Relaxed crystal structures

Mg4Rh3Zn (I4/mmm), relaxed in r2SCAN:
{"group": "I4/mmm", "cell": {"a": 4.441, "c": 12.255}, "sites": [["Mg", "8g", 0, 0.5, 0.1302], ["Rh", "2a", 0, 0, 0], ["Rh", "4e", 0, 0, 0.2523], ["Zn", "2b", 0, 0, 0.5]]}

DyRhZn (Pnma), relaxed in r2SCAN:
{"group": "Pnma", "cell": {"a": 6.906, "b": 3.984, "c": 8.044}, "sites": [["Dy", "4c", 0.04, 0.25, 0.1844], ["Rh", "4c", 0.2549, 0.25, 0.8771], ["Zn", "4c", 0.1348, 0.25, 0.5634]]}

La2Rh4Zn3 (Cmce), relaxed in r2SCAN:
{"group": "Cmce", "cell": {"a": 5.669, "b": 15.915, "c": 7.144}, "sites": [["La", "8f", 0, 0.1051, 0.4163], ["Rh", "8e", 0.25, 0.4279, 0.25], ["Rh", "8f", 0, 0.1704, 0.0169], ["Zn", "4a", 0, 0, 0], ["Zn", "8e", 0.25, 0.266, 0.25]]}

Rh4Zn3Al (P4/mmm), relaxed in r2SCAN:
{"group": "P4/mmm", "cell": {"a": 2.978, "c": 11.946}, "sites": [["Rh", "2g", 0, 0, 0.1257], ["Rh", "2g", 0, 0, 0.3781], ["Zn", "1c", 0.5, 0.5, 0], ["Zn", "2h", 0.5, 0.5, 0.2487], ["Al", "1d", 0.5, 0.5, 0.5]]}

Rh4Zn3Al (I4/mmm), relaxed in r2SCAN:
{"group": "I4/mmm", "cell": {"a": 4.214, "c": 11.935}, "sites": [["Rh", "8g", 0, 0.5, 0.1237], ["Zn", "2a", 0, 0, 0], ["Zn", "4e", 0, 0, 0.2488], ["Al", "2b", 0, 0, 0.5]]}
